Relaxed structures from a DFT study of these cases:
- bis(ethylcyclopentadienyl)ruthenium adsorbed on a full inhibitor layer of butylamine (bound by BuNH2 → C4H10N* + ½ H2; 6.1 per nm²) on bare Cu(111)
- the reaction Ru(EtCp)2 → C14H17Ru* + H* (by C-H scission; Ru(EtCp)2 = bis(ethylcyclopentadienyl)ruthenium) at a full inhibitor layer of butylamine (bound by BuNH2 → C4H10N* + ½ H2; 6.1 per nm²) on bare Cu(111)
- the reaction Ru(EtCp)2 → Ru(EtCp)* + EtCp* (Ru(EtCp)2 = bis(ethylcyclopentadienyl)ruthenium) at a full inhibitor layer of butylamine (bound by BuNH2 → C4H10N* + ½ H2; 6.1 per nm²) on bare Cu(111)
- the reaction [C4H10N]* + Ru(EtCp)2 → EtCp* + [C4H10N]Ru(EtCp) (Ru(EtCp)2 = bis(ethylcyclopentadienyl)ruthenium) at a full inhibitor layer of butylamine (bound by BuNH2 → C4H10N* + ½ H2; 6.1 per nm²) on bare Cu(111)
- bis(ethylcyclopentadienyl)ruthenium adsorbed on a full inhibitor layer of butylamine (bound by BuNH2 → C4H10N* + ½ H2; 6.1 per nm²), less one molecule per cell, on bare Cu(111)
- the reaction Ru(EtCp)2 → C14H17Ru* + H* (by C-H scission; Ru(EtCp)2 = bis(ethylcyclopentadienyl)ruthenium) at a full inhibitor layer of butylamine (bound by BuNH2 → C4H10N* + ½ H2; 6.1 per nm²), less one molecule per cell, on bare Cu(111)
- the reaction [C4H10N]* + Ru(EtCp)2 → EtCp* + [C4H10N]Ru(EtCp) (Ru(EtCp)2 = bis(ethylcyclopentadienyl)ruthenium) at a full inhibitor layer of butylamine (bound by BuNH2 → C4H10N* + ½ H2; 6.1 per nm²), less one molecule per cell, on bare Cu(111)
- the reaction Ru(EtCp)2 → Ru(EtCp)* + EtCp* (Ru(EtCp)2 = bis(ethylcyclopentadienyl)ruthenium) at a full inhibitor layer of butylamine (bound by BuNH2 → C4H10N* + ½ H2; 6.1 per nm²), less one molecule per cell, on bare Cu(111)

They can include metastable forms and reference structures, such as a clean host or a free molecule. Learned potentials proposed many of the starting structures, and made any amorphous part.

A slab (C46Cu108H98N8Ru), relaxed in r2SCAN+rVV10 with the first 54 atoms held:
261
Lattice="13.0813 0 0 -6.5407 11.3288 0 0 0 32.5" pbc="T T F"
Cu 2.907 0 6
Cu 7.267 0 6
Cu 11.628 0 6
Cu 0.727 1.259 6
Cu 5.087 1.259 6
Cu 9.448 1.259 6
Cu -1.454 2.518 6
Cu 2.907 2.518 6
Cu 7.267 2.518 6
Cu 0.727 3.776 6
Cu 5.087 3.776 6
Cu 9.448 3.776 6
Cu -1.454 5.035 6
Cu 2.907 5.035 6
Cu 7.267 5.035 6
Cu -3.634 6.294 6
Cu 0.727 6.294 6
Cu 5.087 6.294 6
Cu -1.454 7.553 6
Cu 2.907 7.553 6
Cu 7.267 7.553 6
Cu -3.634 8.811 6
Cu 0.727 8.811 6
Cu 5.087 8.811 6
Cu -5.814 10.07 6
Cu -1.453 10.07 6
Cu 2.907 10.07 6
Cu 1.454 0 8.056
Cu 5.814 0 8.056
Cu 10.174 0 8.056
Cu -0.727 1.259 8.056
Cu 3.634 1.259 8.056
Cu 7.994 1.259 8.056
Cu 1.454 2.518 8.056
Cu 5.814 2.518 8.056
Cu 10.174 2.518 8.056
Cu -0.727 3.776 8.056
Cu 3.634 3.776 8.056
Cu 7.994 3.776 8.056
Cu -2.907 5.035 8.056
Cu 1.454 5.035 8.056
Cu 5.814 5.035 8.056
Cu -0.727 6.294 8.056
Cu 3.634 6.294 8.056
Cu 7.994 6.294 8.056
Cu -2.907 7.553 8.056
Cu 1.454 7.553 8.056
Cu 5.814 7.553 8.056
Cu -5.087 8.811 8.056
Cu -0.727 8.811 8.056
Cu 3.634 8.811 8.056
Cu -2.907 10.07 8.056
Cu 1.454 10.07 8.056
Cu 5.814 10.07 8.056
Cu 4.324 0.022 10.112
Cu 13.037 0.02 10.114
Cu 2.162 1.241 10.073
Cu 6.537 1.226 10.075
Cu 10.883 1.23 10.076
Cu 0.031 2.512 10.11
Cu 4.397 2.499 10.11
Cu 8.757 2.482 10.116
Cu 2.163 3.802 10.108
Cu 6.522 3.787 10.111
Cu 10.879 3.797 10.113
Cu -0.003 5.032 10.09
Cu 4.354 5.013 10.07
Cu 8.711 5.005 10.069
Cu -2.146 6.284 10.121
Cu 2.203 6.287 10.144
Cu 6.578 6.276 10.121
Cu -0.026 7.556 10.085
Cu 4.344 7.569 10.101
Cu 8.687 7.57 10.11
Cu -2.192 8.781 10.077
Cu 2.17 8.805 10.095
Cu 6.517 8.795 10.079
Cu -4.341 10.066 10.103
Cu 0.014 10.065 10.094
Cu 4.344 10.052 10.196
Cu 2.17 11.302 10.218
Cu 2.907 2.525 11.984
Cu 7.268 2.483 11.99
Cu 11.628 2.509 11.986
Cu 5.098 6.284 11.995
Cu 9.45 6.279 11.984
Cu -1.489 10.078 11.99
Cu 7.253 10.075 11.992
Cu 0.737 6.349 12.077
Cu 0.683 8.816 12.149
Cu 2.902 0.039 12.231
Cu 11.631 0.007 12.23
Cu 0.727 1.306 12.216
Cu 5.08 1.28 12.231
Cu 0.775 3.831 12.199
Cu 5.112 3.778 12.2
Cu 9.477 3.771 12.214
Cu -1.446 5.044 12.231
Cu 7.29 5.042 12.221
Cu 2.937 5.095 12.245
Cu 2.92 7.57 12.194
Cu 7.289 7.553 12.245
Cu 5.134 8.812 12.233
Cu -3.652 8.865 12.17
Cu 9.456 1.255 12.258
Cu -1.48 7.56 12.312
Cu 2.815 9.942 12.299
Cu 0.702 11.326 12.254
H 0.052 7.551 13.065
N 8.343 4.305 13.747
N 4.021 4.36 13.75
N -0.297 4.453 13.745
N 6.085 0.551 13.785
N 1.788 0.653 13.767
N 10.579 0.65 13.789
N 6.203 8.148 13.801
N -2.754 8.153 13.757
H 7.86 3.502 14.136
H -0.716 3.615 14.133
H -3.344 7.421 14.137
H 3.491 3.596 14.153
H 5.704 7.38 14.236
H 3.01 7.763 14.222
C 2.671 8.819 14.171
H -0.938 11.082 14.184
H -5.233 11.195 14.188
H 3.569 11.213 14.261
H 3.557 9.357 14.537
H -0.823 1.546 14.728
H 10.796 2.549 14.697
H 5.728 5.157 14.722
H 9.869 5.39 14.729
H -5.324 9.233 14.734
C 11.161 1.518 14.827
H 3.346 1.678 14.763
H 6.257 2.408 14.777
H 1.779 2.507 14.806
H -0.216 6.268 14.837
H -1.205 9.158 14.771
H 6.163 10.001 14.842
C 6.587 1.364 14.902
H 7.69 1.378 14.904
C 2.262 1.517 14.862
C 4.638 5.093 14.865
C 8.814 5.116 14.88
C 0.186 5.249 14.89
H 1.284 5.343 14.863
H 4.263 6.129 14.905
H 8.242 6.056 14.942
C -2.279 8.961 14.887
C 6.685 9.029 14.879
H -2.785 9.941 14.905
H 0.781 8.177 15.046
H 1.035 9.916 15.133
C 1.532 8.948 15.229
H 4.59 3.36 16.114
H 9.27 3.448 16.148
H 4.994 0.829 16.233
C 6.093 0.843 16.242
C 1.969 0.888 16.213
C 10.787 1.028 16.215
H 0.084 3.548 16.159
C 4.337 4.424 16.193
C 8.659 4.358 16.187
H -1.355 4.548 16.169
C -0.259 4.589 16.18
H -2.033 7.265 16.166
H -3.613 8.024 16.247
C -2.537 8.241 16.195
H 0.898 0.653 16.257
H 9.693 1.04 16.28
H 7.62 4.016 16.254
H 6.994 7.448 16.294
C 6.472 8.414 16.256
H -4.05 11.253 16.262
H 4.549 11.306 16.308
H 3.253 4.462 16.368
H 5.405 8.201 16.376
H -0.136 11.126 16.361
C 2.147 8.812 16.599
H 2.646 6.647 16.705
C 2.778 7.64 17.108
H -0.626 1.896 17.244
H -5.085 9.586 17.194
H 11.017 2.877 17.257
H 6.137 4.803 17.303
H 5.033 6.138 17.256
H 2.273 10.919 17.298
C 6.586 1.646 17.435
C 2.353 1.729 17.421
H 7.68 1.714 17.405
C 11.368 1.849 17.354
H 3.424 1.951 17.384
H 1.847 2.7 17.371
H 6.224 2.674 17.359
C 5.075 5.055 17.364
C 9.005 5.173 17.424
H -3.026 5.478 17.372
H 8.428 6.105 17.412
C 6.959 9.304 17.396
C 2.598 9.898 17.41
H -2.429 10.044 17.371
H 6.39 10.241 17.388
C 0.215 5.245 17.466
H 1.309 5.24 17.497
H -0.069 6.304 17.479
C -2.121 8.993 17.451
H -1.028 8.996 17.546
C 3.708 8.014 18.124
C 3.612 9.429 18.3
H -3.851 8.412 18.585
C 2.023 1.041 18.739
C 11.037 1.338 18.749
H 0.019 3.495 18.732
C 8.747 4.434 18.73
H -1.405 4.531 18.733
C -0.312 4.536 18.708
C 4.52 4.641 18.72
H 4.353 7.35 18.672
C -2.771 8.366 18.675
H 2.54 0.08 18.819
H 0.951 0.842 18.823
H 5.062 0.934 18.806
C 6.151 1.036 18.756
H 9.311 3.499 18.775
H 7.689 4.181 18.839
H 3.471 4.936 18.816
H -2.51 7.308 18.757
H 7.283 7.665 18.795
C 6.878 8.681 18.787
H 6.584 0.039 18.86
H 9.973 1.111 18.86
H 4.573 3.558 18.858
Ru 1.822 8.508 18.94
H 11.597 0.43 18.977
H 4.174 10.018 19.005
H 5.857 8.623 19.15
H 11.3 2.079 19.508
H 5.073 5.105 19.541
H 7.446 9.269 19.511
H 6.468 1.641 19.609
H 2.317 1.652 19.595
H 0.036 5.009 19.624
H 9.034 5.039 19.593
H -0.725 7.125 19.635
H -2.494 8.855 19.609
H -0.637 9.789 20.021
C 0.095 7.676 20.058
C 0.143 9.086 20.262
H 1.595 6.075 20.534
C 1.315 7.117 20.535
H 8.074 0.202 20.629
C 1.396 9.42 20.864
C 2.115 8.19 21.034
C 1.85 10.763 21.338
H 2.944 10.784 21.353
H 3.104 8.101 21.462
H 0.215 11.109 22.724
C 1.306 11.09 22.73
H 8.203 0.735 23.071
H 1.621 10.339 23.457

A slab (C32Cu108H80N8), relaxed in r2SCAN+rVV10 with the first 54 atoms held:
228
Lattice="13.0813 0 0 -6.5407 11.3288 0 0 0 27.5" pbc="T T F"
Cu 2.907 0 6
Cu 7.267 0 6
Cu 11.628 0 6
Cu 0.727 1.259 6
Cu 5.087 1.259 6
Cu 9.448 1.259 6
Cu -1.454 2.518 6
Cu 2.907 2.518 6
Cu 7.267 2.518 6
Cu 0.727 3.776 6
Cu 5.087 3.776 6
Cu 9.448 3.776 6
Cu -1.454 5.035 6
Cu 2.907 5.035 6
Cu 7.267 5.035 6
Cu -3.634 6.294 6
Cu 0.727 6.294 6
Cu 5.087 6.294 6
Cu -1.454 7.553 6
Cu 2.907 7.553 6
Cu 7.267 7.553 6
Cu -3.634 8.811 6
Cu 0.727 8.811 6
Cu 5.087 8.811 6
Cu -5.814 10.07 6
Cu -1.453 10.07 6
Cu 2.907 10.07 6
Cu 1.454 0 8.055
Cu 5.814 0 8.055
Cu 10.174 0 8.055
Cu -0.727 1.259 8.055
Cu 3.634 1.259 8.055
Cu 7.994 1.259 8.055
Cu 1.454 2.518 8.055
Cu 5.814 2.518 8.055
Cu 10.174 2.518 8.055
Cu -0.727 3.776 8.055
Cu 3.634 3.776 8.055
Cu 7.994 3.776 8.055
Cu -2.907 5.035 8.055
Cu 1.454 5.035 8.055
Cu 5.814 5.035 8.055
Cu -0.727 6.294 8.055
Cu 3.634 6.294 8.055
Cu 7.994 6.294 8.055
Cu -2.907 7.553 8.055
Cu 1.454 7.553 8.055
Cu 5.814 7.553 8.055
Cu -5.087 8.811 8.055
Cu -0.727 8.811 8.055
Cu 3.634 8.811 8.055
Cu -2.907 10.07 8.055
Cu 1.454 10.07 8.055
Cu 5.814 10.07 8.055
Cu 4.33 0.014 10.118
Cu 13.062 0.013 10.094
Cu 2.162 1.241 10.067
Cu 6.529 1.225 10.085
Cu 10.899 1.247 10.088
Cu 4.394 2.5 10.11
Cu 8.73 2.526 10.073
Cu 2.143 3.788 10.117
Cu 6.511 3.795 10.116
Cu -0.008 5.024 10.104
Cu 4.341 5.007 10.077
Cu 8.718 5.009 10.079
Cu -2.149 6.263 10.122
Cu 2.198 6.264 10.115
Cu 6.571 6.273 10.118
Cu -0.034 7.552 10.114
Cu 4.358 7.565 10.081
Cu 8.697 7.565 10.115
Cu -2.196 8.779 10.079
Cu 2.177 8.798 10.063
Cu 6.521 8.787 10.08
Cu -4.331 10.052 10.12
Cu 0.004 10.068 10.085
Cu 2.144 11.307 10.108
Cu -0.007 2.511 10.169
Cu 10.895 3.755 10.199
Cu 4.384 10.058 10.162
Cu 9.369 1.243 12.039
Cu 2.912 2.522 11.988
Cu 7.242 2.505 11.995
Cu 5.073 6.297 11.992
Cu 9.455 6.273 11.997
Cu 7.257 10.048 11.989
Cu -1.448 10.056 11.997
Cu 0.767 6.368 12.076
Cu 2.908 7.591 12.112
Cu 0.751 8.834 12.114
Cu 2.88 10.057 12.109
Cu 2.938 0.013 12.229
Cu 0.792 1.264 12.168
Cu 5.085 1.277 12.225
Cu 11.559 2.436 12.212
Cu 0.748 3.816 12.231
Cu 5.099 3.803 12.225
Cu 9.432 3.772 12.246
Cu -1.437 5.049 12.249
Cu 2.909 5.087 12.249
Cu 7.269 5.058 12.229
Cu -1.412 7.573 12.25
Cu 7.29 7.562 12.21
Cu -3.619 8.826 12.23
Cu 5.064 11.302 12.208
Cu 5.073 8.81 12.286
Cu 0.723 11.325 12.312
N 1.801 0.589 13.764
N 6.07 0.624 13.815
N 11.582 1.192 13.789
N -0.343 4.414 13.783
N 3.974 4.354 13.769
N 8.297 4.357 13.78
N -2.58 8.123 13.774
N 6.216 8.104 13.78
H 9.547 1.238 14.249
H 3.524 3.536 14.166
H -0.776 3.599 14.213
H 7.817 3.558 14.181
H -3.042 7.31 14.166
H 5.766 7.291 14.185
H -5.142 11.076 14.163
H -0.916 11.132 14.209
H -0.6 1.145 14.267
H 4.11 10.229 14.536
H -0.269 6.317 14.717
C 10.498 1.016 14.762
H 1.801 2.448 14.778
H 6.028 2.496 14.806
C 0.148 5.307 14.848
H 9.87 5.305 14.835
H 1.241 5.421 14.776
H 4.022 6.204 14.801
H 8.336 6.191 14.843
H 7.856 8.933 14.846
H 6.399 9.938 14.816
C 2.235 1.441 14.884
C 6.458 1.491 14.939
H 3.33 1.559 14.874
C 4.433 5.187 14.893
C 8.778 5.184 14.9
H 5.531 5.28 14.873
C -2.104 8.939 14.905
C 6.756 8.901 14.894
H -1.01 9.063 14.85
H -2.546 9.947 14.854
H 7.551 1.614 14.972
H 1.762 10.743 15.075
C 3.867 10.934 15.346
H 2.637 8.451 15.524
H 10.577 1.759 15.573
C 2.488 10.581 15.882
H 4.629 10.795 16.123
H 0.718 0.735 16.226
C 1.811 0.849 16.22
H 2.916 4.477 16.224
C 4.007 4.591 16.225
C 8.422 4.556 16.238
C -0.215 4.783 16.228
C -2.471 8.299 16.233
H 5.224 8.271 16.244
C 6.32 8.324 16.23
H 4.905 0.839 16.266
C 6 0.911 16.268
H 4.419 3.577 16.298
H 8.868 3.553 16.284
H 0.196 3.77 16.339
H 7.334 4.409 16.274
H -1.307 4.678 16.294
H -2.044 7.289 16.263
H 6.677 7.287 16.29
H -3.56 8.169 16.267
C 2.389 9.133 16.345
H -4.318 11.162 16.294
H -0.171 11.21 16.341
H 1.378 8.888 16.681
H 2.212 11.258 16.699
H 3.074 8.929 17.174
H 1.371 5.794 17.275
H -0.141 6.669 17.26
C 2.241 1.656 17.437
H 3.325 1.801 17.414
H 1.807 2.66 17.382
H 6.082 2.719 17.438
C 4.435 5.405 17.438
C 8.862 5.366 17.449
H -3.133 5.503 17.419
H 5.523 5.542 17.418
C 0.286 5.665 17.365
H 4.005 6.41 17.369
H 8.435 6.373 17.389
C 6.806 9.098 17.447
H -5.184 9.195 17.409
H -0.926 9.2 17.426
H -2.424 10.101 17.408
H 6.416 10.121 17.406
C 6.467 1.694 17.487
H 7.558 1.787 17.458
C -2.016 9.084 17.455
C 1.841 0.995 18.75
C -0.057 5.098 18.736
H 2.292 0.003 18.841
H 0.757 0.869 18.813
C 6.043 1.046 18.799
H 2.941 4.64 18.815
H 7.378 4.601 18.836
C 8.463 4.719 18.768
C 4.026 4.759 18.756
H 6.801 7.433 18.839
H -3.511 8.325 18.835
C -2.424 8.426 18.767
H 5.306 8.366 18.832
C 6.394 8.445 18.759
H 6.455 0.037 18.884
H 4.955 0.961 18.866
H 8.907 3.724 18.866
H 4.47 3.764 18.86
H 0.387 4.108 18.873
H -1.139 4.989 18.856
H -1.997 7.424 18.852
H 0.304 5.74 19.542
H 2.16 1.588 19.61
H 8.789 5.317 19.622
H 4.345 5.358 19.611
H -2.088 9.008 19.627
H 6.747 9.016 19.62
H 6.387 1.622 19.66

A slab (C35Cu108H79N7), relaxed in r2SCAN+rVV10 with the first 54 atoms held:
229
Lattice="13.0813 0 0 -6.5407 11.3288 0 0 0 32.5" pbc="T T F"
Cu 2.907 0 6
Cu 7.267 0 6
Cu 11.628 0 6
Cu 0.727 1.259 6
Cu 5.087 1.259 6
Cu 9.448 1.259 6
Cu -1.454 2.518 6
Cu 2.907 2.518 6
Cu 7.267 2.518 6
Cu 0.727 3.776 6
Cu 5.087 3.776 6
Cu 9.448 3.776 6
Cu -1.454 5.035 6
Cu 2.907 5.035 6
Cu 7.267 5.035 6
Cu -3.634 6.294 6
Cu 0.727 6.294 6
Cu 5.087 6.294 6
Cu -1.454 7.553 6
Cu 2.907 7.553 6
Cu 7.267 7.553 6
Cu -3.634 8.811 6
Cu 0.727 8.811 6
Cu 5.087 8.811 6
Cu -5.814 10.07 6
Cu -1.453 10.07 6
Cu 2.907 10.07 6
Cu 1.454 0 8.056
Cu 5.814 0 8.056
Cu 10.174 0 8.056
Cu -0.727 1.259 8.056
Cu 3.634 1.259 8.056
Cu 7.994 1.259 8.056
Cu 1.454 2.518 8.056
Cu 5.814 2.518 8.056
Cu 10.174 2.518 8.056
Cu -0.727 3.776 8.056
Cu 3.634 3.776 8.056
Cu 7.994 3.776 8.056
Cu -2.907 5.035 8.056
Cu 1.454 5.035 8.056
Cu 5.814 5.035 8.056
Cu -0.727 6.294 8.056
Cu 3.634 6.294 8.056
Cu 7.994 6.294 8.056
Cu -2.907 7.553 8.056
Cu 1.454 7.553 8.056
Cu 5.814 7.553 8.056
Cu -5.087 8.811 8.056
Cu -0.727 8.811 8.056
Cu 3.634 8.811 8.056
Cu -2.907 10.07 8.056
Cu 1.454 10.07 8.056
Cu 5.814 10.07 8.056
Cu 4.326 0.013 10.101
Cu 13.058 0.007 10.1
Cu 2.162 1.235 10.072
Cu 6.536 1.23 10.08
Cu 10.87 1.211 10.103
Cu 0.015 2.501 10.133
Cu 4.38 2.508 10.099
Cu 8.741 2.499 10.11
Cu 2.143 3.797 10.114
Cu 6.506 3.795 10.112
Cu 10.883 3.781 10.13
Cu -0.007 5.023 10.1
Cu 4.338 5.013 10.074
Cu 8.709 5.006 10.072
Cu -2.142 6.271 10.117
Cu 2.194 6.27 10.101
Cu 6.571 6.268 10.107
Cu -0.029 7.555 10.104
Cu 4.363 7.566 10.081
Cu 8.704 7.563 10.096
Cu -2.187 8.781 10.074
Cu 2.189 8.828 10.088
Cu 6.519 8.791 10.077
Cu -4.326 10.049 10.108
Cu 0.015 10.084 10.083
Cu 4.359 10.044 10.202
Cu 2.159 11.321 10.219
Cu 2.881 2.526 11.985
Cu 7.223 2.513 11.992
Cu 11.593 2.455 12.035
Cu -3.612 6.273 11.984
Cu 5.077 6.285 11.99
Cu 7.284 10.031 11.986
Cu -1.45 10.057 11.987
Cu 0.765 6.366 12.065
Cu 2.919 7.571 12.085
Cu 0.733 8.835 12.085
Cu 2.923 0.014 12.211
Cu 0.745 1.267 12.216
Cu 5.049 1.301 12.162
Cu 9.401 1.287 12.241
Cu 0.73 3.797 12.231
Cu 5.078 3.812 12.225
Cu 9.458 3.798 12.209
Cu -1.432 5.043 12.237
Cu 7.273 5.047 12.225
Cu 2.891 5.084 12.246
Cu 7.331 7.54 12.164
Cu -3.6 8.825 12.212
Cu 5.131 11.3 12.197
Cu 7.203 0.025 12.33
Cu -1.41 7.566 12.261
Cu 5.137 8.752 12.298
Cu 2.886 10.04 12.263
N 1.802 0.548 13.765
N 5.854 0.63 13.814
N 8.324 4.34 13.763
N -0.368 4.383 13.785
N 3.935 4.351 13.774
N 6.349 7.933 13.803
N -2.6 8.092 13.774
H 7.843 3.532 14.145
H -3.095 7.287 14.145
H 3.476 3.533 14.16
H -0.788 3.572 14.23
H 5.958 7.075 14.178
H -5.126 11.024 14.154
H -1.211 11.159 14.155
C 11.429 0.432 14.342
C 9.136 0.592 14.448
C 10.328 1.35 14.368
C 4.342 10.451 14.415
H 12.466 0.7 14.492
H 10.394 2.421 14.511
C 2.926 10.526 14.487
H 4.884 9.531 14.552
H 8.161 0.983 14.666
H -0.311 6.274 14.741
H 2.353 8.469 14.691
H 6.911 2.138 14.847
H 1.831 2.39 14.804
H 9.893 5.269 14.842
H 1.22 5.408 14.751
H 4.093 6.206 14.78
H -1.112 9.157 14.832
H 1.028 9.602 14.838
H 6.779 9.725 14.83
C 2.256 1.378 14.894
H 3.348 1.485 14.873
C 5.991 1.548 14.949
C 8.801 5.14 14.904
C 4.414 5.161 14.907
H 5.517 5.164 14.933
C 0.133 5.273 14.851
H 8.356 6.146 14.87
H 8.072 8.545 14.898
C 6.978 8.648 14.921
C -2.179 8.909 14.923
H -2.729 9.865 14.936
H 5.196 2.304 14.961
C 2.079 9.446 15.106
C 1.848 0.782 16.234
C 8.448 4.482 16.229
H 2.8 4.592 16.195
C 3.896 4.627 16.232
C -0.188 4.721 16.23
H -1.888 7.227 16.216
C -2.418 8.187 16.24
H 5.344 8.159 16.219
H 0.129 11.267 16.192
H 0.754 0.705 16.276
C 5.997 0.799 16.272
H 8.894 3.478 16.253
H 4.226 3.587 16.34
H 0.26 3.721 16.324
H 7.359 4.335 16.266
H -1.274 4.577 16.31
H -3.484 7.941 16.313
C 6.441 8.16 16.257
H -4.312 11.082 16.287
H 4.994 0.381 16.429
H 6.735 7.11 16.384
C 2.24 9.411 16.63
H 3.274 9.184 16.902
H 1.595 8.647 17.075
H 1.99 10.377 17.077
H 1.373 5.757 17.291
H -0.158 6.594 17.29
C 2.343 1.564 17.442
H 3.435 1.648 17.399
H 7.451 1.927 17.372
H 1.964 2.591 17.394
H -3.104 5.406 17.427
C 4.35 5.423 17.448
H 5.442 5.519 17.427
C 0.293 5.6 17.378
H 8.459 6.268 17.427
H 3.958 6.445 17.383
H -5.087 9.056 17.449
H -0.928 9.198 17.419
H 6.523 9.998 17.357
C 6.397 1.646 17.472
H 5.835 2.587 17.465
C 8.892 5.262 17.458
C -2.002 8.983 17.469
C 6.902 8.975 17.456
H -2.503 9.958 17.452
C -0.035 5.002 18.74
H 0.844 0.86 18.844
C 1.932 0.926 18.762
C 6.177 0.928 18.797
H 8.948 3.586 18.835
H 7.415 4.456 18.827
C 8.5 4.58 18.761
H 2.839 4.692 18.827
C 3.925 4.787 18.765
H -1.838 7.3 18.833
C -2.33 8.274 18.776
H 5.349 8.314 18.818
C 6.44 8.382 18.78
H -4.211 11.239 18.848
H 0.196 11.318 18.829
H 5.121 0.683 18.94
H 4.346 3.782 18.869
H 0.429 4.019 18.857
H -1.114 4.866 18.858
H 6.834 7.371 18.918
H -3.406 8.101 18.87
H 2.297 1.501 19.616
H 6.498 1.538 19.644
H 8.824 5.158 19.629
H 4.259 5.378 19.62
H 0.314 5.636 19.557
H -2.01 8.86 19.64
H 6.767 8.987 19.628

A molecule (C11H19NRu), relaxed in r2SCAN+rVV10:
32
C11H19NRu
C 0.904 2.55 0.73
C 1.621 2.576 -0.613
C 0.672 2.642 -1.807
C -0.298 1.461 -1.909
N 0.368 0.179 -1.995
H 0.221 3.398 0.833
H 0.32 1.634 0.842
H 1.613 2.59 1.558
H 2.293 3.438 -0.653
H 2.248 1.684 -0.703
H 1.257 2.696 -2.733
H 0.082 3.564 -1.759
H -0.949 1.43 -1.032
H -0.949 1.615 -2.78
H 0.924 0.128 -2.858
Ru 0.642 -1.394 -0.984
C 0.757 -1.44 1.101
C -0.601 -1.66 0.646
C -1.804 -0.856 1.002
C -2.466 -1.359 2.288
C -0.587 -2.896 -0.107
C 0.738 -3.413 -0.101
C 1.569 -2.522 0.632
H 1.092 -0.612 1.709
H -1.516 0.192 1.122
H -2.518 -0.894 0.174
H -1.771 -1.305 3.127
H -2.778 -2.399 2.181
H -3.346 -0.763 2.534
H -1.442 -3.345 -0.591
H 1.073 -4.291 -0.632
H 2.633 -2.627 0.778
